Relaxed crystal structures

EuGd2BeO5 (P21/c), relaxed in r2SCAN:
{"group": "P2_1/c", "cell": {"a": 7.126, "b": 6.475, "c": 9.395, "beta": 90.44}, "sites": [["Eu", "4e", 0.0203, 0.0821, 0.3277], ["Gd", "4e", 0.2507, 0.5953, 0.4775], ["Gd", "4e", 0.4774, 0.083, 0.3236], ["Be", "4e", 0.2549, 0.1926, 0.5996], ["O", "4e", 0.0592, 0.1938, 0.0657], ["O", "4e", 0.269, 0.1325, 0.7747], ["O", "4e", 0.2745, 0.6658, 0.7208], ["O", "4e", 0.2707, 0.522, 0.0092], ["O", "4e", 0.4431, 0.181, 0.0687]]}

EuB2O4 (Pbcn), relaxed in HSE06:
{"group": "Pbcn", "cell": {"a": 12.034, "b": 4.344, "c": 6.711}, "sites": [["Eu", "4c", 0, 0.235, 0.25], ["B", "8d", 0.1944, 0.3272, 0.6236], ["O", "8d", 0.0912, 0.2341, 0.5916], ["O", "8d", 0.2118, 0.3549, 0.1446]]}

EuGd2BeO5 (Pnma), relaxed in r2SCAN:
{"group": "Pnma", "cell": {"a": 9.46, "b": 7.153, "c": 6.434}, "sites": [["Eu", "4c", 0.4797, 0.25, 0.595], ["Gd", "8d", 0.3235, 0.0206, 0.0704], ["Be", "4c", 0.6076, 0.25, 0.2005], ["O", "8d", 0.085, 0.0527, 0.1972], ["O", "4c", 0.7822, 0.25, 0.149], ["O", "4c", 0.7319, 0.25, 0.6631], ["O", "4c", 0.0145, 0.25, 0.5127]]}
